Relaxed surfaces of ScNi4Si (P63/mmc)

Miller indices refer to the conventional cell with roughly a = 4.8 Å, c = 7.7 Å. A slab's termination, or an adsorbate's site, needn't be the most stable one. Unless it was free, the lattice is the bulk crystal's, which may come from another functional.

A (10-13) slab (40 Ni, 10 Sc and 10 Si atoms), relaxed in r2SCAN with the first 20 atoms held:
60
Lattice="4.8071 0 0 2.4036 14.6141 0 0 0 25.529" pbc="T T F"
Si 2.404 12.826 10.873
Sc 4.807 4.926 11.233
Ni 4.807 11.64 11.594
Ni 4.807 0.383 11.774
Ni 3.605 7.69 11.774
Ni 6.009 7.69 11.774
Ni 2.404 3.74 11.954
Sc 2.404 10.454 12.314
Si 4.807 2.554 12.674
Ni 2.404 5.911 12.855
Ni 3.605 13.218 12.855
Ni 6.009 13.218 12.855
Si 4.807 9.268 13.035
Sc 2.404 1.368 13.395
Ni 2.404 8.082 13.755
Ni 1.202 4.132 13.936
Ni 3.605 4.132 13.936
Ni 4.807 11.439 13.936
Ni 4.807 0.182 14.116
Sc 4.807 6.896 14.476
Ni 1.219 0.325 7.563
Ni 3.588 0.325 7.562
Ni 4.808 7.767 7.655
Ni 2.404 10.355 7.749
Si 4.807 9.922 8.196
Sc 4.807 3.175 8.434
Ni 2.404 13.052 8.546
Ni 1.204 5.766 8.591
Ni 3.604 5.766 8.591
Si 2.404 1.795 8.737
Sc 2.404 8.538 9.278
Ni 4.807 0.546 9.465
Ni 2.404 3.927 9.474
Ni 3.587 11.271 9.59
Ni 6.027 11.271 9.59
Ni 4.807 7.243 9.846
Sc 4.807 13.954 10.057
Si 2.404 6.073 10.546
Ni 1.199 2.167 10.698
Ni 3.609 2.168 10.698
Ni 4.807 9.469 10.66
Si 4.807 13.649 14.759
Ni 4.807 2.305 14.964
Ni 3.606 9.683 14.973
Ni 6.008 9.683 14.973
Si 2.404 5.785 15.079
Sc 2.404 12.416 15.367
Ni 1.217 0.565 16.101
Ni 3.59 0.565 16.101
Ni 4.807 4.272 16.175
Ni 2.404 7.984 16.213
Sc 2.404 3.246 16.282
Ni 4.807 11.04 16.535
Ni 1.181 6.108 16.908
Ni 3.626 6.108 16.908
Si 2.404 10.173 16.917
Ni 4.807 13.307 16.925
Sc 4.807 8.589 17.221
Si 4.807 2.113 17.35
Ni 2.404 1.529 17.899
